Relaxed structures from a DFT study of an O vacancy holding one H in amorphous In-Ga-Zn oxide (In:Ga:Zn = 2:1:3)

They can include metastable forms and reference structures, such as a clean host or a free molecule. Learned potentials proposed many of the starting structures, and made any amorphous part.

A periodic cell (Ga12HIn24O89Zn36, charge +1), relaxed in r2SCAN:
162
Lattice="12.6329 0 0 0 12.6329 0 0 0 12.6329" pbc="T T T"
In 5.581 2.664 0.13
Ga 8.946 4.417 0.067
Zn 8.549 9.395 0.111
In 6.515 11.91 0.122
O 3.481 2.135 0.442
Zn 11.001 7.066 0.409
In 1.821 8.459 0.398
Zn 11.471 9.9 0.43
Zn 1.509 1.733 0.53
Ga 0.715 5.08 0.523
Zn 4.224 5.703 0.515
O 1.658 10.808 0.647
O 8.529 11.254 0.671
Zn 10.855 0.553 0.847
O 2.295 6.1 0.805
O 5.499 7.08 0.847
O 12.16 1.944 0.888
O 5.643 10.232 1.083
O 12.479 8.374 1.218
O 6.353 1.006 1.308
Zn 3.605 10.838 1.292
O 5.109 4.205 1.544
O 11.258 11.443 1.646
O 9.475 3.862 1.758
In 8.054 2.217 1.898
In 8.175 6.669 1.976
O 8.047 8.711 1.958
O 2.978 8.98 2.074
Zn 0.602 11.664 2.141
O 0.257 4.459 2.22
O 10.354 6.463 2.243
Zn 3.717 2.772 2.271
Zn 4.617 8.002 2.315
Ga 9.328 11.581 2.324
O 1.508 0.801 2.374
O 9.519 0.84 2.381
Ga 6.742 9.838 2.56
Zn 0.359 2.412 2.787
Zn 2.204 5.694 2.83
Zn 11.779 7.706 2.93
O 7.311 11.498 3.113
O 3.991 11.638 3.063
Zn 5.755 0.123 3.191
In 10.963 4.572 3.258
Ga 5.292 5.034 3.278
O 7.118 5.592 3.33
O 4.125 6.46 3.325
O 3.088 4.104 3.478
Zn 1.621 8.94 3.521
O 4.628 1.658 3.567
O 1.025 7.069 3.579
O 5.541 9.076 3.755
O 0.884 10.674 3.77
O 7.607 2.398 3.906
O 11.52 2.419 4.037
O 9.78 11.069 4.003
In 2.858 0.618 4.075
In 9.6 1.802 4.476
O 11.319 8.596 4.476
O 1.605 2.295 4.656
In 4.028 10.355 4.726
In 11.684 10.659 4.777
O 9.621 4.096 4.943
O 5.501 4.368 5
In 7.606 4.295 5.059
O 11.971 5.293 5.054
Zn 3.769 7.021 5.125
O 2.764 8.726 5.224
In 8.009 11.478 5.183
Zn 5.739 2.039 5.324
Ga 2.742 3.708 5.316
Ga 0.728 6.397 5.292
O 6.114 12.555 5.362
Zn 9.7 8.668 5.462
O 7.984 9.424 5.539
Zn 6.353 8.571 5.554
O 2.468 5.647 5.696
O 3.191 12.023 5.792
O 9.205 0.406 5.92
In 0.064 1.797 5.9
O 12.288 12.391 5.909
O 3.967 2.512 6.078
O 5.255 7.224 6.346
O 5.093 9.935 6.541
O 7.188 2.596 6.669
In 10.617 5.003 6.658
Zn 5.489 5.342 6.732
O 0.553 7.483 6.744
O 10.8 10.089 6.68
O 10.014 7.087 6.759
Zn 1.467 11.903 6.819
Ga 1.991 8.629 6.948
O 11.592 3.071 7.01
O 7.471 5.48 6.96
In 5.118 11.93 7.155
O 1.883 3.819 7.327
Zn 11.509 8.365 7.352
Zn 10.966 11.907 7.398
Zn 8.179 0.951 7.52
O 1.324 10.168 7.519
O 1.449 1.052 7.591
Zn 2.672 5.585 7.849
Zn 8.393 7.11 7.791
In 3.235 2.211 7.939
O 3.057 7.717 8.169
In 5.074 8.409 8.195
O 6.994 12.092 8.179
Zn 0.279 3.827 8.348
O 9.541 4.022 8.325
O 4.504 4.666 8.277
In 7.467 3.835 8.356
O 9.896 0.531 8.547
Zn 10.543 2.313 8.486
O 7.15 8.351 8.616
O 4.584 0.636 8.676
O 11.868 5.418 8.807
O 12.221 11.906 9.034
O 11.911 8.514 9.271
Zn 0.459 10.127 9.28
Zn 0.695 0.878 9.397
O 7.644 1.996 9.409
O 5.045 10.2 9.392
Ga 6.262 0.723 9.643
In 7.287 10.354 9.571
O 12.193 2.488 9.661
O 9.274 6.909 9.727
Zn 10.167 5.187 9.79
O 2.097 5.726 9.792
O 2.667 2.413 9.893
Ga 5.025 5.228 9.943
O 9.342 10.343 9.877
O 6.86 4.998 10.042
In 0.174 6.742 10.109
O 5.022 7.073 10.087
Zn 10.195 8.652 10.211
O 2.092 10.918 10.239
Zn 3.065 7.554 10.297
In 10.501 11.995 10.302
Zn 2.155 4.042 10.614
In 7.395 6.989 10.652
Ga 3.811 10.477 10.727
O 7.034 12.108 10.812
O 5.378 1.813 10.942
Zn 8.686 2.071 11.005
O 1.359 8.115 11.061
In 3.479 0.98 11.156
O 9.969 3.859 11.261
H 4.327 4.733 11.391
O 7.169 8.935 11.418
O 1.337 0.662 11.459
O 11.953 10.974 11.534
O 10.216 1.026 11.624
In 11.747 2.748 11.65
Ga 1.065 11.482 11.675
O 3.706 8.951 11.786
O 12.1 5.865 12.023
O 4.25 11.817 11.992
O 1.089 3.595 12.129
O 10.211 8.603 12.212
Zn 5.507 8.652 12.368
O 7.694 2.99 12.543
O 8.32 6.119 12.578

A periodic cell (Ga12HIn24O89Zn36, charge +1), relaxed in HSE06:
162
Lattice="12.6329 0 0 0 12.6329 0 0 0 12.6329" pbc="T T T"
Ga 8.945 4.421 0.078
Zn 8.538 9.409 0.098
In 6.511 11.924 0.121
In 5.577 2.66 0.159
Zn 11.046 7.099 0.399
In 1.817 8.475 0.389
Zn 11.473 9.918 0.427
Zn 1.513 1.739 0.516
O 3.491 2.177 0.46
Ga 0.695 5.064 0.525
Zn 4.199 5.692 0.524
O 1.651 10.817 0.646
O 8.511 11.262 0.679
Zn 10.848 0.537 0.813
O 12.161 1.919 0.849
O 2.273 6.071 0.82
O 5.449 7.083 0.851
O 5.644 10.245 1.067
O 12.49 8.393 1.22
O 6.361 1.009 1.313
Zn 3.604 10.83 1.284
O 5.121 4.213 1.58
O 11.242 11.447 1.652
O 9.475 3.865 1.761
In 8.065 2.22 1.891
O 8.038 8.724 1.948
In 8.264 6.707 1.975
O 2.956 8.971 2.065
Zn 0.59 11.668 2.144
O 0.184 4.43 2.192
O 10.388 6.464 2.231
Zn 3.726 2.829 2.325
Zn 4.589 7.997 2.33
Ga 9.328 11.59 2.319
O 1.499 0.814 2.365
O 9.517 0.846 2.362
Ga 6.733 9.847 2.545
Zn 0.342 2.405 2.783
Zn 2.207 5.705 2.833
Zn 11.796 7.703 2.937
O 7.301 11.496 3.115
O 3.984 11.625 3.067
Zn 5.746 0.129 3.2
Ga 5.436 5.118 3.236
In 10.956 4.569 3.26
O 7.222 5.644 3.336
O 4.146 6.42 3.331
O 2.888 4.06 3.496
Zn 1.623 8.954 3.531
O 4.602 1.651 3.587
O 1.029 7.075 3.596
O 5.533 9.086 3.741
O 0.851 10.676 3.774
O 7.634 2.406 3.888
In 2.843 0.593 4.05
O 9.779 11.103 4.002
O 11.518 2.395 4.051
In 9.603 1.782 4.451
O 11.282 8.613 4.452
O 1.612 2.196 4.736
In 4.04 10.362 4.736
In 11.661 10.65 4.78
O 9.634 4.092 4.936
O 5.545 4.382 4.93
In 7.631 4.268 5.073
O 11.965 5.303 5.052
Zn 3.766 7.008 5.127
O 2.782 8.734 5.22
In 8.006 11.481 5.165
Zn 5.715 2.054 5.332
Ga 2.692 3.685 5.339
Ga 0.733 6.39 5.3
O 6.12 12.558 5.369
Zn 6.348 8.589 5.542
Zn 9.693 8.661 5.49
O 7.981 9.441 5.526
O 2.462 5.651 5.721
O 3.199 12.026 5.778
O 9.177 0.415 5.896
In 0.035 1.762 5.912
O 12.277 12.368 5.924
O 3.995 2.598 6.123
O 5.262 7.231 6.337
O 5.094 9.948 6.542
In 10.617 4.991 6.645
O 7.191 2.611 6.662
Zn 5.499 5.336 6.689
O 0.564 7.496 6.731
O 10.803 10.063 6.682
O 10.016 7.068 6.771
Zn 1.479 11.893 6.8
Ga 2.006 8.63 6.943
O 11.594 3.065 7.003
O 7.476 5.461 6.953
In 5.141 11.932 7.152
O 1.872 3.797 7.319
Zn 11.518 8.34 7.364
Zn 10.971 11.875 7.412
Zn 8.175 0.939 7.513
O 1.331 10.163 7.511
O 1.446 1.024 7.621
Zn 2.685 5.56 7.85
Zn 8.388 7.087 7.805
In 3.212 2.179 7.932
O 3.075 7.744 8.17
In 5.084 8.412 8.19
O 6.997 12.083 8.189
Zn 0.27 3.816 8.345
O 9.546 4.021 8.316
O 4.52 4.717 8.258
In 7.478 3.831 8.35
O 9.899 0.525 8.533
Zn 10.55 2.308 8.483
O 7.149 8.363 8.601
O 4.603 0.639 8.654
O 11.878 5.412 8.822
O 12.198 11.88 9.051
O 11.917 8.496 9.287
Zn 0.465 10.115 9.265
Zn 0.677 0.845 9.407
O 7.634 1.997 9.404
O 5.043 10.191 9.396
Ga 6.263 0.712 9.645
In 7.279 10.342 9.573
O 12.193 2.47 9.666
O 9.263 6.906 9.736
Zn 10.17 5.186 9.785
O 2.099 5.722 9.779
O 2.749 2.446 9.896
Ga 5.039 5.25 9.922
O 9.329 10.348 9.892
O 6.868 5.005 10.023
In 0.19 6.727 10.113
O 5.038 7.084 10.098
Zn 10.193 8.655 10.215
O 2.076 10.89 10.248
Zn 3.071 7.563 10.284
In 10.484 11.996 10.298
Zn 2.194 4.05 10.639
In 7.401 6.979 10.664
Ga 3.807 10.488 10.721
O 7.01 12.082 10.812
O 5.41 1.779 10.985
Zn 8.663 2.09 11.013
O 1.367 8.083 11.077
In 3.497 1.011 11.178
O 9.967 3.861 11.275
O 1.376 0.663 11.438
H 4.335 4.727 11.375
O 7.165 8.911 11.415
O 10.193 1.025 11.601
In 11.736 2.742 11.64
O 11.944 11.04 11.566
Ga 1.07 11.492 11.673
O 3.698 8.969 11.782
O 12.106 5.873 12.015
O 4.232 11.83 11.98
O 1.07 3.597 12.112
O 10.211 8.62 12.219
Zn 5.495 8.643 12.363
O 7.682 3.004 12.561
O 8.31 6.115 12.594

A periodic cell (Ga12HIn24O89Zn36, charge -1), relaxed in r2SCAN:
162
Lattice="12.6329 0 0 0 12.6329 0 0 0 12.6329" pbc="T T T"
Ga 8.922 4.308 0.141
O 8.044 5.936 0.074
Zn 8.499 9.446 0.092
In 6.433 12.029 0.111
O 3.451 2.305 0.364
Zn 5.926 5.523 0.422
Zn 10.99 7.136 0.435
In 1.746 8.398 0.411
Zn 11.396 9.954 0.433
Ga 0.604 5.121 0.504
Zn 1.509 1.849 0.581
O 8.46 11.304 0.63
O 1.611 10.76 0.655
O 2.015 6.264 0.803
Zn 10.712 0.672 0.912
O 12.107 1.972 0.913
O 5.875 7.254 1.123
O 5.658 10.249 1.075
O 12.399 8.445 1.246
Zn 3.57 10.812 1.281
O 6.161 0.943 1.417
O 11.193 11.522 1.604
O 9.299 3.884 1.894
In 7.632 2.356 1.978
O 5.901 3.935 1.968
O 8.187 8.81 2.008
Zn 4.246 2.672 2.078
In 8.198 6.751 2.083
O 2.968 8.967 2.066
Zn 0.536 11.677 2.105
O 0.136 4.43 2.184
O 10.351 6.467 2.238
O 9.296 0.93 2.331
Zn 4.583 8.003 2.335
Ga 9.211 11.65 2.304
O 1.454 0.788 2.358
Ga 6.755 9.823 2.528
Zn 2.376 5.728 2.639
Zn 0.343 2.454 2.776
Zn 11.808 7.653 2.955
O 3.943 11.618 3.041
O 7.32 11.46 3.139
Zn 5.715 0.051 3.191
O 3.312 4.084 3.178
In 10.899 4.543 3.258
Ga 5.386 5.078 3.347
O 4.172 6.472 3.361
O 1.062 7.021 3.547
Zn 1.59 8.915 3.5
O 4.606 1.613 3.636
O 7.162 5.872 3.616
O 0.856 10.655 3.724
O 5.546 9.114 3.754
In 2.807 0.626 4.012
O 7.54 2.395 4.049
O 11.503 2.367 4.041
O 9.784 11.166 3.972
In 9.557 1.763 4.391
O 11.29 8.621 4.441
O 1.623 2.41 4.558
In 3.993 10.346 4.704
In 11.664 10.688 4.733
Ga 3.004 3.685 4.98
O 9.62 4.067 4.978
O 11.929 5.292 5.029
In 7.614 4.312 5.099
O 5.47 4.371 5.051
Ga 0.775 6.277 5.226
Zn 3.732 6.985 5.152
O 2.745 8.704 5.204
In 8.02 11.467 5.194
Zn 5.768 2.002 5.33
O 6.117 12.519 5.34
Zn 6.352 8.581 5.511
Zn 9.701 8.663 5.455
O 2.49 5.483 5.573
O 7.995 9.424 5.607
O 3.145 12.017 5.741
O 9.191 0.415 5.912
In 0.112 1.867 5.869
O 12.301 12.428 5.862
O 3.94 2.491 6.036
O 5.243 7.263 6.329
O 5.05 9.945 6.536
O 7.159 2.561 6.721
In 10.625 4.994 6.678
Zn 5.522 5.399 6.71
O 0.569 7.408 6.67
O 10.835 10.1 6.654
O 10.014 7.089 6.753
Zn 1.438 11.9 6.806
Ga 1.951 8.61 6.916
O 11.596 3.077 7.02
O 7.491 5.473 6.985
In 5.084 11.955 7.099
Zn 11.536 8.349 7.303
Zn 11.014 11.927 7.367
Zn 8.166 0.917 7.515
O 1.446 1.082 7.504
O 1.313 10.15 7.522
O 1.809 3.896 7.591
Zn 8.396 7.106 7.779
In 3.19 2.297 7.91
Zn 2.604 5.618 7.865
O 4.45 4.674 8.101
O 3.017 7.671 8.117
O 6.975 12.036 8.148
In 5.008 8.428 8.165
In 7.474 3.792 8.36
O 9.538 3.996 8.361
O 9.889 0.485 8.527
O 4.623 0.726 8.545
Zn 10.522 2.273 8.454
Zn 0.182 3.849 8.468
O 7.096 8.313 8.606
O 11.786 5.465 8.82
O 12.28 11.939 9.013
O 11.866 8.518 9.227
Zn 0.466 10.113 9.32
Zn 0.781 0.926 9.384
O 7.629 1.945 9.427
O 5.004 10.164 9.415
Ga 6.232 0.671 9.594
In 7.263 10.328 9.563
O 12.13 2.427 9.662
O 9.202 6.882 9.748
Ga 4.906 5.183 9.789
O 9.326 10.329 9.849
O 2.535 2.236 9.885
Zn 10.135 5.17 9.854
O 2.02 5.773 9.857
O 6.756 4.946 9.972
In 0.137 6.78 10.126
O 4.971 7.011 10.05
Zn 10.16 8.63 10.202
O 2.1 10.954 10.255
In 10.541 11.96 10.266
Zn 3.028 7.491 10.381
In 7.267 6.983 10.531
Zn 2.182 3.995 10.583
H 3.963 4.311 10.722
Ga 3.783 10.427 10.767
O 6.973 12.045 10.786
O 5.384 1.612 11.005
Zn 8.674 1.929 11.026
O 1.317 8.235 11.014
In 3.437 0.977 11.306
O 9.99 3.876 11.333
O 7.145 8.889 11.399
O 11.965 10.873 11.459
O 1.284 0.656 11.587
O 10.244 0.967 11.598
In 11.738 2.699 11.647
Ga 1.043 11.474 11.698
O 3.728 8.877 11.813
O 11.994 5.929 11.984
O 4.188 11.761 12.047
In 5.589 3.271 12.135
O 1.011 3.65 12.079
O 10.15 8.619 12.196
Zn 5.523 8.671 12.443
O 7.749 2.83 12.503

A periodic cell (Ga12HIn24O89Zn36, charge -1), relaxed in HSE06:
162
Lattice="12.6329 0 0 0 12.6329 0 0 0 12.6329" pbc="T T T"
O 8.061 5.91 0.147
Zn 8.486 9.424 0.09
In 6.436 12.018 0.11
Ga 8.943 4.293 0.172
O 3.438 2.295 0.386
Zn 11.01 7.15 0.434
In 1.74 8.379 0.412
Zn 11.404 9.958 0.428
Ga 0.592 5.108 0.51
Zn 5.971 5.488 0.452
Zn 1.502 1.831 0.575
O 8.443 11.284 0.634
O 1.607 10.763 0.656
O 1.993 6.255 0.821
Zn 10.709 0.665 0.895
O 12.112 1.954 0.887
O 5.823 7.235 1.101
O 5.653 10.247 1.057
O 12.406 8.45 1.252
Zn 3.565 10.798 1.271
O 6.189 0.931 1.407
O 11.178 11.521 1.599
O 9.316 3.857 1.918
In 7.629 2.351 1.982
O 5.896 3.981 2.012
O 8.155 8.79 1.999
Zn 4.215 2.764 2.101
In 8.253 6.75 2.102
O 2.954 8.949 2.054
Zn 0.529 11.672 2.11
O 0.092 4.405 2.171
O 10.373 6.455 2.238
O 9.289 0.921 2.319
Zn 4.564 7.979 2.341
Ga 9.208 11.647 2.292
O 1.439 0.79 2.37
Ga 6.739 9.821 2.511
Zn 2.372 5.727 2.65
Zn 0.325 2.441 2.788
Zn 11.812 7.648 2.962
O 3.935 11.613 3.036
O 7.309 11.448 3.132
Zn 5.703 0.062 3.174
O 3.17 4.053 3.196
In 10.898 4.534 3.271
Ga 5.509 5.154 3.384
O 4.196 6.438 3.381
Zn 1.592 8.922 3.499
O 4.594 1.625 3.62
O 1.062 7.026 3.563
O 7.247 5.905 3.659
O 5.528 9.12 3.739
O 0.82 10.644 3.728
In 2.81 0.634 3.989
O 7.559 2.401 4.04
O 9.779 11.18 3.963
O 11.489 2.349 4.054
In 9.555 1.738 4.363
O 11.253 8.629 4.421
O 1.603 2.357 4.607
In 3.991 10.359 4.7
In 11.639 10.676 4.732
Ga 2.942 3.68 4.995
O 9.636 4.069 4.989
O 5.527 4.38 5.047
O 11.929 5.296 5.035
In 7.646 4.28 5.142
Ga 0.769 6.285 5.234
Zn 3.723 6.985 5.157
O 2.755 8.718 5.201
In 8.014 11.472 5.165
Zn 5.749 2.033 5.318
O 6.122 12.535 5.329
Zn 6.342 8.605 5.492
Zn 9.693 8.662 5.479
O 2.474 5.492 5.595
O 7.987 9.444 5.598
O 3.144 12.031 5.713
O 9.165 0.416 5.883
In 0.083 1.834 5.882
O 12.286 12.41 5.864
O 3.942 2.546 6.048
O 5.247 7.279 6.324
O 5.043 9.97 6.525
O 7.171 2.582 6.725
In 10.633 4.985 6.677
Zn 5.54 5.414 6.702
O 0.578 7.423 6.665
O 10.837 10.08 6.653
O 10.026 7.076 6.759
Zn 1.444 11.894 6.778
Ga 1.959 8.618 6.912
O 11.602 3.075 7.019
O 7.502 5.465 7.002
In 5.107 11.972 7.074
Zn 11.544 8.335 7.318
Zn 11.022 11.904 7.375
Zn 8.168 0.912 7.503
O 1.434 1.061 7.517
O 1.312 10.152 7.512
O 1.817 3.877 7.601
Zn 8.406 7.092 7.78
In 3.168 2.267 7.898
Zn 2.615 5.602 7.866
O 4.458 4.719 8.095
O 3.032 7.702 8.117
In 5.01 8.453 8.147
O 6.973 12.04 8.152
In 7.49 3.791 8.372
O 9.547 3.998 8.363
O 9.892 0.485 8.513
O 4.638 0.733 8.503
Zn 10.537 2.271 8.461
Zn 0.181 3.846 8.463
O 7.097 8.332 8.585
O 11.793 5.463 8.836
O 12.265 11.928 9.02
O 11.871 8.505 9.243
Zn 0.466 10.112 9.308
Zn 0.785 0.913 9.4
O 7.624 1.949 9.431
O 5.013 10.161 9.415
Ga 6.226 0.671 9.582
In 7.261 10.342 9.564
O 12.139 2.421 9.67
Ga 4.909 5.206 9.777
O 2.026 5.775 9.843
O 9.188 6.886 9.751
O 2.573 2.239 9.887
Zn 10.135 5.174 9.861
O 9.317 10.34 9.854
O 6.757 4.969 9.955
O 4.987 7.029 10.04
In 0.148 6.769 10.134
Zn 10.159 8.639 10.21
O 2.094 10.928 10.255
In 10.542 11.958 10.259
Zn 3.027 7.505 10.363
In 7.237 7.02 10.456
Zn 2.199 3.994 10.589
H 3.982 4.36 10.745
Ga 3.786 10.435 10.759
O 6.955 12.047 10.786
O 5.379 1.614 10.985
Zn 8.665 1.913 11.034
O 1.315 8.209 11.033
In 3.445 0.997 11.333
O 10.008 3.888 11.359
O 7.138 8.879 11.384
O 11.966 10.894 11.464
O 1.306 0.641 11.568
O 10.244 0.96 11.576
In 11.738 2.701 11.643
Ga 1.052 11.464 11.693
O 3.723 8.886 11.796
O 12.004 5.938 11.986
O 4.184 11.77 12.03
In 5.623 3.257 12.106
O 0.998 3.657 12.067
O 10.151 8.625 12.204
Zn 5.514 8.654 12.432
O 7.777 2.818 12.522

A periodic cell (Ga12HIn24O89Zn36, charge +1), relaxed in r2SCAN:
162
Lattice="12.6329 0 0 0 12.6329 0 0 0 12.6329" pbc="T T T"
Ga 8.822 4.431 0.051
Zn 8.515 9.387 0.146
In 6.531 11.901 0.211
In 1.703 8.566 0.349
Zn 3.929 5.775 0.416
Zn 11.005 7.2 0.403
Zn 1.543 1.903 0.5
O 3.514 2.09 0.482
Ga 0.583 5.148 0.458
Zn 11.392 10.047 0.48
O 1.953 6.396 0.741
O 1.673 10.92 0.652
O 8.541 11.26 0.675
O 12.183 1.879 0.807
O 5.3 7.009 0.848
Zn 10.731 0.601 0.852
O 5.659 10.149 1.114
H 3.44 4.471 1.207
O 12.408 8.514 1.257
Zn 3.628 10.778 1.335
O 6.192 0.949 1.356
O 11.206 11.553 1.743
O 9.22 4.006 1.825
O 5.769 3.785 1.909
In 7.638 2.397 1.953
In 8.329 6.632 2.038
O 8.061 8.669 1.966
O 0.092 4.407 2.106
O 2.917 8.978 2.058
Zn 0.562 11.72 2.142
O 10.456 6.481 2.242
O 9.298 0.969 2.296
Zn 3.973 2.772 2.315
Ga 9.226 11.682 2.349
O 1.461 0.864 2.411
Zn 4.508 7.936 2.351
Ga 6.739 9.758 2.596
Zn 0.282 2.433 2.674
Zn 2.269 5.65 2.662
Zn 11.886 7.675 2.958
O 7.273 11.446 3.133
O 3.966 11.587 3.106
Zn 5.696 0.103 3.182
Ga 5.526 5.119 3.222
In 10.9 4.573 3.253
O 2.854 3.958 3.387
O 4.126 6.333 3.376
O 7.234 5.822 3.543
O 1.122 6.981 3.629
Zn 1.617 8.923 3.55
O 4.542 1.604 3.75
O 5.499 8.998 3.749
O 0.886 10.688 3.768
O 11.519 2.332 4.012
O 7.525 2.394 4.026
O 9.76 11.196 4.016
In 2.769 0.509 4.076
In 9.529 1.743 4.357
O 11.325 8.613 4.445
In 11.65 10.676 4.732
In 4.046 10.291 4.762
O 5.488 4.375 4.936
O 1.747 2.152 4.989
O 9.652 4.029 4.965
O 11.98 5.247 5.027
In 7.63 4.276 5.143
Ga 2.983 3.595 5.157
Zn 3.715 6.865 5.183
O 2.778 8.639 5.237
In 7.984 11.453 5.207
Ga 0.795 6.258 5.318
Zn 5.788 1.973 5.372
Zn 9.696 8.617 5.427
O 7.976 9.369 5.42
O 6.099 12.512 5.42
Zn 6.371 8.462 5.502
In 12.591 1.751 5.835
O 9.155 0.436 5.905
O 3.18 11.951 5.853
O 2.431 5.35 5.965
O 12.291 12.345 5.963
O 4.101 2.7 6.306
O 5.237 7.184 6.331
O 5.148 9.883 6.535
O 10.758 10.053 6.624
O 7.179 2.617 6.731
In 10.689 4.976 6.68
Zn 5.5 5.296 6.685
O 10.037 7.046 6.728
O 0.591 7.406 6.729
Zn 1.447 11.837 6.858
O 7.487 5.481 6.987
Ga 2.001 8.589 6.961
O 11.816 3.129 7.104
In 5.092 11.852 7.199
Zn 11.54 8.349 7.271
Zn 10.95 11.798 7.44
Zn 8.168 0.958 7.521
O 1.299 10.099 7.576
O 1.434 0.979 7.705
Zn 8.43 7.117 7.794
In 3.203 2.025 7.966
Zn 2.725 5.549 8.061
O 3.103 7.757 8.194
In 5.133 8.379 8.183
O 6.944 12.138 8.226
O 9.588 3.996 8.314
O 4.561 4.811 8.273
Zn 10.549 2.286 8.434
In 7.502 3.852 8.397
O 9.908 0.502 8.513
Zn 0.294 3.745 8.641
O 7.208 8.406 8.592
O 4.483 0.559 8.734
O 2.178 3.553 8.908
O 11.906 5.381 8.861
O 12.172 11.729 9.078
O 11.809 8.495 9.192
Zn 0.57 0.709 9.4
O 7.609 1.996 9.43
Zn 0.532 9.985 9.403
O 5.03 10.218 9.36
In 7.25 10.385 9.626
Ga 6.221 0.739 9.651
O 12.084 2.295 9.724
O 9.279 6.912 9.724
Zn 10.178 5.192 9.814
Ga 5.126 5.327 9.917
O 2.081 5.985 9.93
O 9.304 10.392 9.888
O 6.943 5.007 10.083
In 0.129 6.837 10.119
O 5.14 7.158 10.106
Zn 10.147 8.69 10.176
Zn 3.018 7.678 10.283
O 2.14 11.047 10.259
In 10.46 12.031 10.333
In 7.415 7.036 10.668
Ga 3.817 10.445 10.718
O 5.215 1.881 10.833
Zn 2.393 4.229 10.753
O 1.182 8.462 10.946
O 6.949 12.147 10.863
Zn 8.585 2.051 11.065
O 1.501 0.802 11.341
O 9.92 3.886 11.296
In 3.589 0.812 11.402
O 4.265 4.596 11.386
O 7.133 8.972 11.445
O 10.117 1.048 11.644
In 11.672 2.765 11.656
O 3.657 8.9 11.744
O 11.937 11.264 11.699
Ga 1.085 11.601 11.683
O 1.055 3.676 12.038
O 11.979 5.949 11.956
O 4.311 11.657 12.088
O 10.215 8.719 12.183
Zn 5.473 8.588 12.4
O 7.557 3.026 12.472
In 5.402 3.122 12.495
O 8.281 6.173 12.603

A periodic cell (Ga12HIn24O89Zn36, charge +1), relaxed in HSE06:
162
Lattice="12.6329 0 0 0 12.6329 0 0 0 12.6329" pbc="T T T"
Ga 8.822 4.419 0.061
Zn 8.512 9.386 0.143
In 6.541 11.897 0.215
Zn 3.945 5.784 0.405
Zn 11.023 7.207 0.408
In 1.701 8.544 0.362
Zn 1.535 1.904 0.494
O 3.515 2.107 0.502
Ga 0.579 5.133 0.471
Zn 11.402 10.045 0.466
O 1.659 10.909 0.659
O 8.532 11.255 0.683
Zn 10.713 0.583 0.815
O 12.172 1.86 0.775
O 1.95 6.374 0.762
O 5.302 7.024 0.858
O 5.667 10.157 1.111
H 3.473 4.474 1.213
O 12.412 8.513 1.265
Zn 3.621 10.764 1.342
O 6.206 0.933 1.358
O 11.194 11.552 1.724
O 9.233 3.974 1.816
In 7.638 2.39 1.947
O 5.777 3.782 1.901
In 8.32 6.651 2.023
O 8.05 8.672 1.966
O 0.034 4.378 2.089
O 2.91 8.964 2.055
O 10.433 6.48 2.238
Zn 0.553 11.714 2.15
O 9.294 0.964 2.286
Zn 3.98 2.798 2.332
Ga 9.236 11.681 2.346
O 1.442 0.871 2.419
Zn 4.513 7.94 2.365
Zn 0.204 2.402 2.648
Ga 6.738 9.768 2.592
Zn 2.295 5.67 2.675
Zn 11.864 7.675 2.965
O 7.28 11.443 3.136
O 3.953 11.589 3.109
Zn 5.692 0.102 3.186
In 10.877 4.588 3.246
Ga 5.549 5.117 3.219
O 2.839 3.968 3.399
O 4.151 6.331 3.388
O 7.257 5.809 3.515
O 1.114 6.983 3.636
Zn 1.614 8.924 3.552
O 4.536 1.605 3.75
O 5.495 9.026 3.751
O 0.853 10.674 3.77
O 11.496 2.306 4.03
O 7.543 2.405 4.009
O 9.771 11.211 4.013
In 2.768 0.529 4.065
In 9.518 1.728 4.338
O 11.295 8.62 4.438
In 11.639 10.666 4.745
In 4.035 10.309 4.766
O 5.529 4.378 4.931
O 1.742 2.141 5.015
O 9.656 4.042 4.953
O 11.967 5.262 5.021
In 7.646 4.272 5.136
Ga 2.94 3.604 5.163
Zn 3.724 6.878 5.189
O 2.784 8.652 5.236
In 7.992 11.46 5.19
Ga 0.786 6.265 5.319
Zn 5.774 2.009 5.37
O 7.977 9.396 5.441
O 6.114 12.524 5.412
Zn 6.355 8.512 5.514
Zn 9.691 8.62 5.459
In 12.579 1.748 5.825
O 3.18 11.97 5.825
O 9.141 0.44 5.885
O 2.416 5.361 5.96
O 12.293 12.351 5.96
O 4.083 2.739 6.302
O 5.243 7.202 6.34
O 5.12 9.906 6.541
O 10.777 10.044 6.634
O 7.189 2.623 6.724
In 10.682 4.967 6.662
Zn 5.523 5.312 6.678
O 10.042 7.035 6.747
O 0.601 7.42 6.719
Zn 1.46 11.845 6.845
O 7.503 5.467 6.981
Ga 2.01 8.597 6.96
O 11.83 3.133 7.093
In 5.122 11.873 7.174
Zn 11.546 8.332 7.292
Zn 10.968 11.8 7.438
Zn 8.163 0.943 7.515
O 1.309 10.106 7.566
O 1.455 0.971 7.722
Zn 8.424 7.104 7.808
In 3.204 2.026 7.95
Zn 2.738 5.548 8.063
O 3.112 7.777 8.196
In 5.135 8.39 8.194
O 6.95 12.122 8.232
O 9.601 3.996 8.303
O 4.571 4.834 8.264
Zn 10.573 2.287 8.432
In 7.521 3.842 8.385
O 9.913 0.509 8.499
Zn 0.3 3.743 8.643
O 7.202 8.426 8.572
O 4.521 0.591 8.672
O 2.19 3.546 8.903
O 11.92 5.379 8.894
O 12.169 11.741 9.082
O 11.822 8.487 9.215
Zn 0.59 0.707 9.411
O 7.589 1.996 9.43
Zn 0.527 9.995 9.383
O 5.031 10.204 9.381
Ga 6.21 0.732 9.648
In 7.247 10.379 9.626
O 12.097 2.291 9.732
O 9.265 6.915 9.734
Zn 10.179 5.196 9.808
Ga 5.139 5.326 9.906
O 2.087 5.983 9.924
O 9.295 10.402 9.904
O 6.953 5.006 10.052
In 0.14 6.828 10.139
O 5.163 7.15 10.108
Zn 10.146 8.697 10.184
Zn 3.014 7.677 10.283
O 2.124 11.014 10.27
In 10.46 12.033 10.315
Zn 2.398 4.228 10.748
In 7.414 7.02 10.677
Ga 3.808 10.436 10.722
O 5.2 1.852 10.856
O 6.91 12.129 10.864
O 1.187 8.427 10.981
Zn 8.57 2.056 11.062
O 9.925 3.89 11.307
O 1.533 0.777 11.354
O 4.283 4.592 11.378
O 7.141 8.949 11.439
In 3.602 0.802 11.482
O 10.105 1.043 11.613
In 11.664 2.765 11.648
O 3.658 8.891 11.743
O 11.936 11.272 11.688
Ga 1.086 11.585 11.69
O 1.049 3.675 12.036
O 11.993 5.952 11.97
O 4.293 11.636 12.1
O 10.214 8.716 12.191
Zn 5.474 8.593 12.396
O 7.547 3.025 12.474
In 5.398 3.126 12.494
O 8.258 6.15 12.611
